Relaxed point defects in SnCa2Se4Pb (Imm2)

Each is one defect in a periodic cell, named by the atoms that it adds and removes. Nearby atoms may have rearranged, and its site needn't be the most stable one. Unless it was free, the lattice is the bulk crystal's, which may come from another functional.

Se in place of one Ca atom (Ca15Pb8Se33Sn8, charge -1, atomic moments summing to 0.7 μB), relaxed in r2SCAN+rVV10:
64
Lattice="12.0028 0 0 3.0007 3.0003 -12.0075 6.0014 12.0012 0" pbc="T T T"
Se 6.035 6.02 -10.699
Se 3.026 2.979 -10.513
Se 9.033 3.017 -10.482
Ca 12.037 3.022 -10.539
Ca 6.024 3.068 -10.517
Pb 8.943 6.015 -10.481
Se 12.01 5.995 -10.525
Ca 6.016 8.954 -10.55
Ca 12.018 8.972 -10.529
Se 15.034 9.031 -10.499
Pb 9.025 11.966 -10.529
Se 12.03 11.981 -10.506
Pb 15.031 12.037 -10.528
Se 18.032 12.019 -10.529
Pb 15.116 6.001 -10.425
Se 9.011 8.99 -10.376
Sn 3.098 2.786 -7.556
Se 6.151 2.772 -7.62
Se 12.163 3.044 -7.597
Se 11.872 8.955 -7.591
Se 5.845 9.114 -7.624
Sn 15.149 9.336 -7.583
Sn 8.946 3.112 -7.513
Ca 11.774 5.961 -7.545
Sn 9.047 8.91 -7.541
Ca 12.031 11.897 -7.519
Ca 18.043 12.042 -7.527
Se 4.403 5.173 -7.435
Se 8.901 5.994 -7.376
Se 14.533 6.665 -7.354
Se 9.024 11.784 -7.38
Se 15.064 12.243 -7.388
Pb 6.016 3.045 -4.595
Ca 15.102 5.992 -4.579
Pb 6.047 8.977 -4.618
Se 3.005 2.955 -4.487
Pb 12.017 3.002 -4.514
Se 12.019 5.984 -4.509
Pb 12.055 8.982 -4.538
Se 12.034 12.002 -4.527
Se 18.036 12.005 -4.529
Se 9.019 3.015 -4.432
Ca 9.008 6.01 -4.438
Se 9.054 8.984 -4.384
Se 15.062 9.058 -4.436
Ca 9.031 11.958 -4.438
Ca 15.035 12.029 -4.435
Se 6.059 6.02 -4.309
Sn 6.03 6.008 -1.566
Se 15.025 6.025 -1.558
Ca 3.024 3.015 -1.547
Se 6.03 2.992 -1.534
Ca 9.017 3.014 -1.468
Se 12.011 3.011 -1.459
Se 9.037 6.001 -1.47
Sn 12.041 6.004 -1.538
Se 6.032 9.016 -1.506
Ca 9.032 8.994 -1.46
Se 12.038 9.011 -1.501
Ca 15.041 9.007 -1.499
Se 9.03 11.987 -1.489
Sn 12.023 12.034 -1.512
Se 15.031 12.016 -1.484
Sn 18.038 11.995 -1.513

Se in place of one Ca atom (Ca15Pb8Se33Sn8, charge -3, atomic moments summing to 0.6 μB), relaxed in r2SCAN+rVV10:
64
Lattice="12.0028 0 0 3.0007 3.0003 -12.0075 6.0014 12.0012 0" pbc="T T T"
Se 5.991 6.009 -10.652
Se 3.048 3.035 -10.565
Ca 6.032 3.049 -10.564
Se 9.036 3.029 -10.555
Ca 12.033 3.022 -10.565
Se 11.975 5.989 -10.575
Pb 15.04 6.042 -10.458
Ca 6.009 8.954 -10.524
Ca 12.008 8.955 -10.528
Se 15.024 9.042 -10.549
Se 12.026 11.925 -10.549
Pb 15.018 12.038 -10.474
Se 18.031 12.02 -10.543
Pb 8.908 6.025 -10.438
Pb 9.03 12.023 -10.433
Se 8.997 9.022 -10.315
Se 6.158 2.476 -7.781
Se 11.951 3.018 -7.662
Ca 11.746 5.959 -7.562
Se 14.494 6.398 -7.57
Se 11.834 8.91 -7.612
Se 5.89 9.112 -7.621
Sn 15.07 9.112 -7.56
Sn 9.024 3.039 -7.542
Sn 3.382 3.178 -7.527
Sn 8.908 8.958 -7.503
Ca 12.029 11.747 -7.522
Ca 18.044 12.04 -7.536
Se 8.895 5.94 -7.366
Se 9.036 11.91 -7.381
Se 15.059 12.096 -7.408
Se 4.935 5.295 -6.947
Pb 5.98 3.235 -4.845
Ca 15.176 5.993 -4.669
Pb 12.017 3.024 -4.609
Se 12.06 6.008 -4.554
Pb 6.056 9.005 -4.609
Se 12.038 12.034 -4.551
Se 18.033 12.015 -4.561
Se 9.011 3.017 -4.451
Ca 9.051 6.019 -4.45
Pb 12.034 9.016 -4.549
Se 15.065 9.022 -4.45
Ca 9.043 11.996 -4.477
Ca 15.027 12.032 -4.496
Se 3.004 2.961 -4.435
Se 9.063 9.009 -4.343
Se 6.162 6.109 -4.073
Sn 12.084 6.002 -1.553
Sn 12.041 12.069 -1.556
Ca 3.03 3.032 -1.526
Se 6.025 3.02 -1.538
Ca 8.997 3.019 -1.509
Se 12.008 3.041 -1.549
Se 9.076 5.999 -1.46
Se 15.044 6.028 -1.541
Ca 9.042 8.995 -1.456
Se 12.053 9.03 -1.502
Ca 15.051 8.996 -1.502
Se 6.037 9.059 -1.47
Se 9.032 11.996 -1.515
Se 15.033 12.013 -1.527
Sn 18.056 12.019 -1.501
Sn 6.09 6.013 -1.424

Se in place of one Pb atom (Ca16Pb7Se33Sn8, charge +2), loosely relaxed in r2SCAN+rVV10:
64
Lattice="12.0028 0 0 3.0007 3.0003 -12.0075 6.0014 12.0012 0" pbc="T T T"
Ca 12.004 3.002 -10.552
Se 3.007 2.994 -10.531
Ca 6.002 3.018 -10.543
Se 9.004 2.992 -10.54
Se 6 6.007 -10.512
Pb 9 5.972 -10.474
Se 12 6.001 -10.529
Pb 15.006 6.015 -10.458
Ca 6.002 8.997 -10.497
Se 9.01 9 -10.461
Ca 12.017 8.992 -10.535
Se 15.016 9.003 -10.528
Se 11.997 12.008 -10.511
Pb 15.009 12 -10.469
Se 18.013 12 -10.545
Pb 8.998 12.024 -10.432
Se 6.001 3.021 -7.602
Se 12.003 2.987 -7.608
Ca 12.009 5.997 -7.556
Sn 8.997 8.956 -7.647
Se 12.023 9.007 -7.611
Ca 12.018 12.011 -7.562
Ca 18 11.976 -7.557
Sn 9.008 2.998 -7.514
Sn 3.005 3.064 -7.525
Ca 6.006 6.035 -7.522
Se 6.017 9.004 -7.507
Sn 15.078 9.006 -7.488
Se 9.008 12.009 -7.523
Se 9.007 6.009 -7.411
Se 15.016 6.007 -7.405
Se 15.014 12.012 -7.423
Pb 6.018 3.003 -4.557
Se 11.987 5.955 -4.589
Pb 12.079 8.983 -4.576
Se 18.045 11.878 -4.56
Se 11.965 12.036 -4.609
Se 3.005 3.027 -4.464
Se 9.01 2.978 -4.458
Pb 12.004 2.976 -4.549
Ca 9.009 5.936 -4.469
Ca 14.983 6.016 -4.456
Se 6.005 6.142 -4.501
Se 14.898 9.006 -4.465
Ca 14.986 11.992 -4.484
Ca 9.006 12.088 -4.502
Se 8.68 9.023 -4.393
Se 6.296 9.021 -4.219
Se 6.001 9.013 -1.786
Ca 2.998 3.013 -1.487
Se 5.994 3.043 -1.526
Ca 9 3.004 -1.488
Se 11.998 2.994 -1.524
Sn 6.015 5.892 -1.506
Se 8.977 6.013 -1.503
Se 14.984 6.012 -1.481
Se 11.969 9.018 -1.528
Ca 14.928 9.012 -1.505
Se 9.012 12.003 -1.52
Se 15.014 12.004 -1.513
Sn 18.008 12.115 -1.472
Sn 12.032 5.998 -1.42
Ca 9.035 9.009 -1.408
Sn 11.989 11.99 -1.442

Se in place of one Pb atom (Ca16Pb7Se33Sn8, charge +1, atomic moments summing to 0.7 μB), loosely relaxed in r2SCAN+rVV10:
64
Lattice="12.0028 0 0 3.0007 3.0003 -12.0075 6.0014 12.0012 0" pbc="T T T"
Ca 12.004 3.005 -10.558
Se 3.003 2.996 -10.527
Ca 5.999 3.015 -10.55
Se 9.001 2.994 -10.53
Se 5.997 6.008 -10.503
Pb 8.999 5.983 -10.483
Se 11.999 6.001 -10.523
Pb 15 6.009 -10.47
Ca 6.002 8.999 -10.501
Se 9.003 9.004 -10.469
Ca 12.014 8.991 -10.54
Se 15.015 9.003 -10.522
Se 11.998 12.004 -10.508
Pb 15.011 12 -10.473
Se 18.017 12 -10.531
Pb 9.003 12.021 -10.403
Se 5.998 3.011 -7.616
Se 12 3.006 -7.624
Sn 8.981 8.959 -7.631
Se 12.03 9.008 -7.616
Sn 9.002 3.003 -7.52
Sn 2.998 3.058 -7.539
Ca 5.999 6.026 -7.503
Ca 12.001 6.011 -7.535
Se 6.025 9.01 -7.508
Sn 15.073 9.008 -7.499
Se 9.004 12.01 -7.505
Ca 12.02 12 -7.533
Ca 17.994 11.995 -7.519
Se 8.998 6.003 -7.408
Se 15.006 6.011 -7.402
Se 15.01 12.008 -7.416
Pb 5.996 2.979 -4.565
Pb 11.998 3.019 -4.564
Se 11.974 6.039 -4.56
Pb 12.139 8.993 -4.581
Se 11.968 11.96 -4.571
Se 18.011 12.122 -4.55
Se 2.992 3.018 -4.453
Se 8.994 2.988 -4.45
Se 5.981 5.897 -4.508
Ca 8.976 5.934 -4.467
Ca 14.993 6.005 -4.459
Se 14.984 9.011 -4.454
Ca 15.003 12.008 -4.479
Ca 8.976 12.08 -4.489
Se 8.724 9.014 -4.385
Se 6.334 9.031 -4.177
Se 6.029 9.001 -1.779
Sn 6.001 5.893 -1.598
Sn 18 12.11 -1.559
Ca 2.993 3.015 -1.479
Se 5.992 3.007 -1.512
Ca 8.996 3 -1.486
Se 11.996 2.997 -1.511
Se 8.98 6.007 -1.505
Sn 12.019 6.001 -1.479
Se 14.984 6.01 -1.488
Se 11.989 9.003 -1.519
Ca 14.946 9.006 -1.503
Se 9.005 12.004 -1.52
Sn 11.991 12 -1.495
Se 15.008 12.001 -1.515
Ca 9.047 9.003 -1.417

Se in place of one Sn atom (Ca16Pb8Se33Sn7, charge +2), relaxed in r2SCAN+rVV10:
64
Lattice="12.0028 0 0 3.0007 3.0003 -12.0075 6.0014 12.0012 0" pbc="T T T"
Ca 6.037 2.998 -10.617
Ca 6.001 8.998 -10.561
Ca 12.008 8.997 -10.564
Se 8.992 3 -10.473
Ca 11.954 3.003 -10.528
Se 6.004 5.988 -10.524
Pb 8.994 5.993 -10.516
Se 12.006 5.996 -10.508
Pb 15.012 6.052 -10.486
Se 15.019 9.002 -10.454
Pb 8.992 11.94 -10.506
Se 11.99 12.003 -10.519
Pb 14.997 12.003 -10.528
Se 17.995 12.009 -10.514
Se 8.996 8.994 -10.439
Se 3.033 2.991 -10.24
Se 3.338 2.931 -7.805
Se 5.751 3.01 -7.652
Se 11.83 2.998 -7.587
Se 6.005 9.021 -7.601
Se 11.993 9 -7.597
Sn 9.133 2.986 -7.469
Ca 12.028 5.992 -7.523
Ca 5.977 6.063 -7.533
Sn 9.066 8.95 -7.503
Sn 14.949 9.032 -7.497
Ca 11.952 11.978 -7.532
Ca 17.989 11.994 -7.534
Se 8.981 5.994 -7.407
Se 15.037 6.31 -7.427
Se 8.956 11.672 -7.428
Se 14.981 12.094 -7.39
Se 3.024 2.99 -4.512
Pb 5.978 2.988 -4.468
Se 9.029 2.998 -4.478
Pb 12.058 3.037 -4.506
Se 6.004 5.994 -4.514
Ca 9.005 5.986 -4.455
Se 12.01 6.003 -4.523
Ca 15.01 5.979 -4.49
Pb 5.998 8.96 -4.54
Se 8.998 8.985 -4.511
Pb 12.007 9 -4.511
Se 15.003 9.011 -4.494
Ca 9.015 12.014 -4.489
Se 11.996 11.994 -4.536
Ca 14.976 12.014 -4.436
Se 17.997 11.998 -4.408
Sn 18.009 11.981 -1.611
Ca 3.001 3.009 -1.522
Se 6.009 3.012 -1.518
Ca 9.021 3 -1.491
Se 12.01 3.017 -1.506
Sn 6.004 5.991 -1.526
Se 9.01 5.997 -1.51
Sn 12.004 5.996 -1.518
Se 15.013 6.005 -1.517
Se 5.998 9.012 -1.516
Ca 8.997 8.992 -1.506
Se 12.001 9.016 -1.511
Ca 15.005 8.998 -1.496
Se 9.003 11.994 -1.538
Sn 12.009 11.99 -1.51
Se 15.014 11.997 -1.483

Se in place of one Sn atom (Ca16Pb8Se33Sn7, charge +1, atomic moments summing to 0.7 μB), relaxed in r2SCAN+rVV10:
64
Lattice="12.0028 0 0 3.0007 3.0003 -12.0075 6.0014 12.0012 0" pbc="T T T"
Ca 6.055 2.996 -10.617
Ca 5.999 8.997 -10.556
Ca 12.003 8.994 -10.557
Se 9.003 2.996 -10.503
Ca 11.957 3.003 -10.517
Se 6.001 5.989 -10.524
Pb 8.997 5.994 -10.469
Se 12.007 5.99 -10.511
Pb 15.007 6.06 -10.468
Se 8.998 8.991 -10.506
Se 15.008 9.006 -10.5
Pb 8.996 11.938 -10.464
Se 11.993 12.002 -10.519
Pb 14.999 11.999 -10.489
Se 18 12.009 -10.505
Se 3.055 2.999 -10.308
Se 3.42 3.017 -7.897
Se 5.902 2.994 -7.667
Se 11.765 2.992 -7.587
Se 5.967 9.016 -7.605
Se 11.98 8.999 -7.609
Sn 9.047 2.988 -7.455
Ca 5.968 6.047 -7.535
Ca 12.005 5.998 -7.523
Sn 9.018 8.982 -7.481
Sn 14.985 9.029 -7.487
Ca 11.953 11.962 -7.531
Ca 17.992 11.994 -7.522
Se 8.987 5.905 -7.413
Se 15.005 6.3 -7.423
Se 8.96 11.72 -7.414
Se 14.985 12.087 -7.388
Se 6.001 5.989 -4.556
Se 11.999 11.998 -4.553
Se 3.022 2.998 -4.489
Pb 5.968 2.992 -4.469
Se 9.026 2.993 -4.469
Pb 12.058 3.045 -4.519
Ca 9.002 5.988 -4.471
Se 12.003 6.007 -4.549
Ca 15.006 5.982 -4.494
Pb 6 8.948 -4.527
Se 9.001 8.989 -4.465
Pb 12.006 8.998 -4.524
Se 15.005 9.01 -4.458
Ca 9.021 12.017 -4.495
Ca 14.976 12.006 -4.443
Se 17.998 11.998 -4.413
Sn 18.019 11.987 -1.61
Ca 3.001 3.01 -1.523
Se 6.01 3.01 -1.512
Ca 9.016 3.003 -1.489
Se 12.006 3.003 -1.504
Sn 6.001 5.991 -1.5
Se 9.007 5.995 -1.507
Sn 12.005 5.995 -1.502
Se 15.009 6.006 -1.51
Se 5.999 9.021 -1.506
Ca 9.001 8.989 -1.497
Se 12.002 9.011 -1.5
Ca 15.003 8.997 -1.488
Se 8.999 11.995 -1.535
Sn 12.013 11.985 -1.508
Se 15.012 12 -1.477

Ca in place of one Se atom (Ca17Pb8Se31Sn8, charge +2), loosely relaxed in r2SCAN+rVV10:
64
Lattice="12.0028 0 0 3.0007 3.0003 -12.0075 6.0014 12.0012 0" pbc="T T T"
Pb 8.968 12.065 -10.892
Se 3 2.946 -10.593
Ca 6.041 9.041 -10.609
Ca 5.998 3.025 -10.518
Se 8.99 2.976 -10.485
Ca 12.003 3.043 -10.518
Se 6.041 6.041 -10.526
Se 12.035 6.033 -10.49
Pb 15.036 5.976 -10.501
Ca 12.076 9.022 -10.49
Se 11.956 12.017 -10.491
Se 17.981 12.033 -10.518
Se 9.065 8.97 -10.443
Se 15.055 8.987 -10.438
Pb 14.935 12.008 -10.372
Pb 9.034 5.921 -10.325
Se 6.083 9.053 -7.712
Se 6.008 3.033 -7.575
Se 12.016 3.054 -7.597
Se 12.071 9.03 -7.572
Sn 15.018 8.978 -7.58
Ca 18.047 12.104 -7.588
Sn 3.029 2.939 -7.484
Sn 9.03 2.986 -7.455
Ca 6.025 6.011 -7.534
Ca 12.038 6.024 -7.516
Sn 9.156 9.03 -7.477
Ca 11.99 12.046 -7.502
Se 15.032 6.038 -7.437
Se 9.024 12.004 -7.411
Se 15.016 12.026 -7.371
Se 9.035 6.046 -7.345
Pb 6.175 9.319 -5.012
Se 5.998 6.107 -4.574
Se 18.028 12.085 -4.623
Se 3.026 3.037 -4.469
Pb 12.015 3.048 -4.536
Pb 6.034 3.059 -4.543
Se 12.002 6.042 -4.505
Ca 14.961 5.985 -4.54
Pb 12.034 9.057 -4.511
Se 12.027 12.048 -4.518
Ca 9.03 12.059 -4.466
Se 9.022 3.031 -4.405
Ca 8.992 6.021 -4.428
Se 9.004 9.04 -4.404
Ca 15.022 12.037 -4.415
Se 15.1 9.022 -4.192
Ca 5.202 7.924 -2.517
Ca 3.026 3.032 -1.49
Se 12.088 3.123 -1.513
Sn 12.074 5.908 -1.53
Se 15.074 6.129 -1.523
Se 11.746 9.12 -1.488
Se 8.969 12.038 -1.476
Sn 11.87 11.955 -1.453
Se 15.003 12.018 -1.452
Se 6.098 3.015 -1.418
Ca 9.126 2.967 -1.448
Se 9.057 5.996 -1.437
Ca 8.932 9.078 -1.414
Sn 17.95 11.571 -1.415
Ca 14.481 9.197 -1.309
Sn 6.318 5.583 -1.101

Ca in place of one Se atom (Ca17Pb8Se31Sn8, charge +4), loosely relaxed in r2SCAN+rVV10:
64
Lattice="12.0028 0 0 3.0007 3.0003 -12.0075 6.0014 12.0012 0" pbc="T T T"
Ca 6.039 9.05 -10.607
Se 3.029 3.013 -10.535
Ca 6.029 3.043 -10.515
Se 9.019 2.96 -10.54
Ca 12.032 3.074 -10.504
Se 12.029 6.048 -10.506
Pb 15.033 6.009 -10.468
Se 6.04 6.057 -10.549
Ca 12.087 9.018 -10.482
Se 15.065 9.016 -10.466
Se 11.988 12.025 -10.501
Se 18.021 12.051 -10.542
Se 9.069 8.927 -10.415
Pb 9.023 12.058 -10.396
Pb 9.031 5.884 -10.314
Pb 14.97 11.999 -10.344
Se 6.02 9.083 -7.692
Se 6.007 3.041 -7.583
Se 12.009 3.075 -7.594
Ca 6.011 6.021 -7.578
Se 12.027 9.037 -7.57
Sn 15.032 9.011 -7.597
Ca 18.002 12.133 -7.596
Sn 3.025 3.062 -7.48
Ca 12.017 6.035 -7.529
Se 9.017 12.048 -7.541
Ca 12.021 12.056 -7.501
Sn 9.017 2.994 -7.428
Se 15.011 6.06 -7.449
Sn 9.165 8.932 -7.448
Se 15.015 12.041 -7.37
Se 9.025 6.05 -7.346
Pb 6.171 9.319 -5.005
Pb 6.01 3.039 -4.579
Pb 11.998 3.052 -4.592
Ca 14.906 5.958 -4.574
Se 5.97 6.051 -4.643
Pb 12.039 9.061 -4.554
Se 18.05 12.099 -4.644
Se 3.009 3.026 -4.462
Se 11.968 6.045 -4.479
Se 12.015 12.029 -4.514
Ca 9.045 12.058 -4.478
Se 9.008 3.037 -4.435
Ca 8.96 6.015 -4.433
Se 9.008 9.045 -4.389
Ca 15.025 12.05 -4.432
Se 15.111 9.043 -4.195
Ca 5.118 7.75 -2.636
Sn 12.095 5.985 -1.556
Se 12.061 2.694 -1.52
Ca 3.025 3.019 -1.493
Ca 9.096 2.987 -1.464
Se 14.961 6.163 -1.534
Se 11.775 8.837 -1.488
Se 9.129 12.022 -1.488
Se 15.128 12.076 -1.457
Se 6.054 2.967 -1.429
Se 8.982 6.011 -1.432
Ca 9.003 9.072 -1.413
Sn 17.947 11.935 -1.406
Sn 11.919 11.976 -1.42
Ca 14.471 9.278 -1.327
Sn 6.334 5.548 -1.039

Ca in place of one Se atom (Ca17Pb8Se31Sn8, charge -2), loosely relaxed in r2SCAN+rVV10:
64
Lattice="12.0028 0 0 3.0007 3.0003 -12.0075 6.0014 12.0012 0" pbc="T T T"
Pb 9.002 12.113 -10.892
Ca 12.054 3.033 -10.599
Se 11.947 6.049 -10.563
Ca 6.061 8.982 -10.596
Se 15.026 9.018 -10.551
Se 18.035 12.023 -10.595
Ca 5.998 3.039 -10.525
Se 9.046 3.06 -10.529
Pb 14.932 5.985 -10.529
Pb 8.849 6.186 -10.512
Ca 12.03 9.048 -10.51
Se 3.015 3.018 -10.377
Se 5.894 5.979 -10.449
Se 12.042 12.048 -10.44
Pb 15.063 12.062 -10.447
Se 9.13 9.192 -9.999
Se 6.093 9.048 -7.752
Se 12.01 3.07 -7.673
Sn 2.98 3 -7.592
Se 6.032 3.05 -7.643
Sn 9.002 3.091 -7.552
Ca 11.974 6.048 -7.576
Se 12.106 9.043 -7.596
Ca 18.043 12.056 -7.646
Ca 5.99 6.07 -7.523
Sn 14.928 9.032 -7.536
Ca 11.956 12.05 -7.508
Se 8.989 6.037 -7.37
Se 14.972 6.056 -7.434
Se 14.982 12.038 -7.433
Sn 8.887 9.176 -7.329
Se 8.993 12.065 -7.266
Se 17.909 12.207 -4.785
Pb 5.972 3.075 -4.584
Se 5.95 6.089 -4.621
Se 11.97 6.076 -4.607
Pb 5.61 9.424 -4.609
Se 11.946 12.04 -4.571
Se 9.019 3.064 -4.458
Pb 12.022 3.094 -4.514
Ca 9.008 6.019 -4.484
Ca 14.969 6.025 -4.514
Se 14.733 9.046 -4.513
Pb 11.789 9.072 -4.534
Ca 14.946 12.089 -4.478
Se 3.013 3.053 -4.299
Ca 8.87 12.072 -4.335
Se 8.665 9.014 -3.977
Ca 6.6 7.562 -2.301
Se 6.227 2.82 -1.714
Sn 5.953 10.717 -1.696
Se 14.901 6.083 -1.579
Ca 9.146 3.014 -1.507
Se 12.071 3.108 -1.511
Sn 11.993 5.953 -1.488
Se 12.151 9.043 -1.525
Ca 15.023 9.03 -1.542
Se 15.421 11.934 -1.532
Sn 12.093 12.005 -1.482
Ca 3.061 3.031 -1.395
Se 9.017 6.089 -1.449
Se 9.333 12.076 -1.418
Ca 9.404 9.187 -1.237
Sn 5.466 5.285 -0.691

Ca in place of one Se atom (Ca17Pb8Se31Sn8, charge -4), loosely relaxed in r2SCAN+rVV10:
64
Lattice="12.0028 0 0 3.0007 3.0003 -12.0075 6.0014 12.0012 0" pbc="T T T"
Se 9.196 9.147 -10.903
Ca 6.213 9.051 -10.666
Ca 6.133 3.058 -10.556
Se 6.098 5.999 -10.59
Ca 12.172 9.063 -10.635
Se 18.158 12.072 -10.562
Se 3.117 3.047 -10.493
Ca 12.108 3.037 -10.535
Se 9.135 3.096 -10.488
Se 12.083 6.016 -10.519
Se 15.235 9.032 -10.473
Se 12.172 12.1 -10.503
Pb 15.177 12.057 -10.46
Pb 15.123 6.044 -10.436
Pb 9.163 12.009 -10.434
Pb 9.136 6.364 -9.983
Se 5.961 2.997 -7.653
Sn 6.948 8.951 -7.693
Sn 9.132 2.646 -7.599
Se 12.016 2.935 -7.625
Ca 6.153 5.876 -7.574
Se 9.676 8.147 -7.556
Sn 12.072 9.161 -7.595
Sn 3.155 2.874 -7.495
Ca 11.984 5.977 -7.498
Ca 15.223 8.825 -7.454
Ca 18.299 12.004 -7.512
Ca 12.251 12.163 -7.465
Se 15.123 6.01 -7.424
Se 9.009 5.202 -7.28
Se 15.303 11.608 -7.318
Se 9.267 12.149 -7.334
Pb 6.355 9.007 -4.789
Se 6.142 5.982 -4.691
Pb 12.202 9.063 -4.675
Ca 9.15 6.188 -4.598
Pb 12.135 3.007 -4.513
Se 12.15 6.003 -4.537
Ca 15.173 6.017 -4.514
Se 15.229 8.972 -4.469
Se 18.215 12.04 -4.506
Se 12.228 12.074 -4.456
Se 9.191 2.944 -4.36
Se 3.18 3.018 -4.404
Pb 6.201 3.071 -4.445
Ca 9.215 11.983 -4.447
Ca 15.222 11.962 -4.442
Se 9.223 9.09 -4.195
Se 9.164 6.035 -1.565
Se 15.136 6.043 -1.569
Sn 6.186 6.071 -1.592
Ca 3.171 3.043 -1.489
Ca 9.127 3.038 -1.473
Se 6.152 3.125 -1.455
Se 12.146 3.121 -1.497
Sn 12.162 6.046 -1.537
Ca 15.182 9.043 -1.519
Sn 6.181 11.975 -1.483
Sn 12.178 12.03 -1.457
Se 15.152 12.026 -1.476
Se 9.15 12.071 -1.476
Ca 9.167 9.072 -1.4
Se 12.186 9.109 -1.356
Se 6.159 9.155 -1.391

Ca in place of one Se atom (Ca17Pb8Se31Sn8, charge +3, atomic moments summing to 0.4 μB), loosely relaxed in r2SCAN+rVV10:
64
Lattice="12.0028 0 0 3.0007 3.0003 -12.0075 6.0014 12.0012 0" pbc="T T T"
Se 3.026 2.992 -10.555
Ca 6.04 9.044 -10.598
Pb 9.006 12.044 -10.614
Ca 6.023 3.036 -10.516
Se 9.013 2.966 -10.522
Ca 12.028 3.058 -10.51
Se 6.041 6.049 -10.535
Se 12.032 6.039 -10.498
Pb 15.036 5.997 -10.478
Ca 12.082 9.019 -10.485
Se 15.061 9.004 -10.457
Se 11.981 12.023 -10.491
Se 17.998 12.041 -10.528
Se 9.069 8.941 -10.429
Pb 14.955 12.003 -10.359
Pb 9.033 5.895 -10.32
Se 6.041 9.07 -7.689
Se 6.009 3.039 -7.58
Se 12.012 3.068 -7.596
Ca 6.016 6.019 -7.55
Se 12.043 9.033 -7.571
Sn 15.031 8.999 -7.581
Ca 18.02 12.12 -7.594
Sn 3.028 3.01 -7.496
Ca 12.026 6.031 -7.522
Sn 9.165 8.977 -7.458
Se 9.018 12.026 -7.525
Ca 12.008 12.051 -7.504
Sn 9.024 2.992 -7.439
Se 15.018 6.048 -7.44
Se 15.015 12.034 -7.369
Se 9.03 6.047 -7.344
Pb 6.18 9.311 -4.985
Pb 6.017 3.052 -4.561
Pb 12.008 3.056 -4.567
Ca 14.932 5.97 -4.554
Se 5.981 6.08 -4.601
Se 18.046 12.096 -4.637
Se 3.016 3.031 -4.463
Se 11.982 6.044 -4.488
Pb 12.042 9.06 -4.532
Se 12.022 12.039 -4.521
Ca 9.046 12.063 -4.497
Se 9.012 3.032 -4.426
Ca 8.972 6.018 -4.429
Se 9.015 9.048 -4.414
Ca 15.025 12.041 -4.425
Se 15.101 9.03 -4.194
Ca 5.148 7.831 -2.554
Se 12.064 2.853 -1.516
Ca 3.024 3.024 -1.491
Ca 9.1 2.976 -1.458
Sn 12.078 5.949 -1.539
Se 14.985 6.142 -1.523
Se 11.739 8.928 -1.486
Se 9.083 12.029 -1.491
Se 15.105 12.057 -1.457
Se 6.069 2.967 -1.425
Se 9.006 5.989 -1.433
Ca 8.919 9.065 -1.416
Sn 17.979 11.902 -1.435
Sn 11.898 11.954 -1.438
Ca 14.465 9.252 -1.316
Sn 6.327 5.555 -1.071

Ca in place of one Se atom (Ca17Pb8Se31Sn8, charge +1, atomic moments summing to 0.5 μB), loosely relaxed in r2SCAN+rVV10:
64
Lattice="12.0028 0 0 3.0007 3.0003 -12.0075 6.0014 12.0012 0" pbc="T T T"
Pb 8.997 11.96 -11.019
Se 3.006 2.917 -10.585
Ca 6.048 9.042 -10.605
Ca 5.993 3.016 -10.526
Se 8.997 2.983 -10.478
Ca 12.021 3.036 -10.525
Pb 15.043 5.927 -10.531
Se 6.043 6.04 -10.521
Se 12.039 6.028 -10.487
Ca 12.096 9.016 -10.47
Se 11.952 12.007 -10.479
Se 17.987 12.029 -10.543
Pb 9.036 5.925 -10.381
Se 15.066 8.98 -10.421
Pb 14.934 11.998 -10.409
Se 9.079 8.983 -10.349
Se 6.081 9.054 -7.706
Se 5.997 3.035 -7.584
Se 12.002 3.051 -7.606
Se 12.069 9.029 -7.558
Sn 15.024 8.978 -7.573
Ca 18.052 12.101 -7.605
Sn 3.035 2.913 -7.549
Sn 9.029 2.994 -7.484
Ca 6.025 6.014 -7.525
Ca 12.037 6.02 -7.514
Ca 11.984 12.051 -7.503
Se 9.034 6.049 -7.353
Se 15.031 6.041 -7.439
Sn 9.151 9.043 -7.445
Se 9.02 12.02 -7.364
Se 15.017 12.031 -7.382
Pb 6.159 9.34 -4.975
Se 6.001 6.121 -4.56
Se 18.02 12.107 -4.635
Se 3.028 3.047 -4.454
Pb 6.023 3.068 -4.5
Pb 12.022 3.067 -4.515
Se 12.007 6.049 -4.512
Ca 14.972 5.986 -4.533
Pb 12.019 9.061 -4.477
Se 12.029 12.052 -4.528
Se 9.023 3.042 -4.405
Ca 8.991 6.025 -4.426
Se 8.989 9.045 -4.383
Ca 9.034 12.076 -4.444
Ca 15.014 12.052 -4.427
Se 15.078 9.037 -4.197
Ca 5.179 7.943 -2.483
Ca 3.033 3.023 -1.491
Se 12.075 3.082 -1.52
Sn 12.091 5.92 -1.509
Se 15.086 6.135 -1.514
Se 11.696 9.017 -1.488
Sn 17.937 11.587 -1.512
Se 8.975 12.025 -1.475
Sn 11.889 12.007 -1.48
Se 15.012 12.052 -1.465
Se 6.064 2.94 -1.448
Ca 9.1 2.986 -1.449
Se 9.133 5.992 -1.421
Ca 8.869 9.039 -1.408
Ca 14.429 9.241 -1.327
Sn 6.413 5.682 -1.01
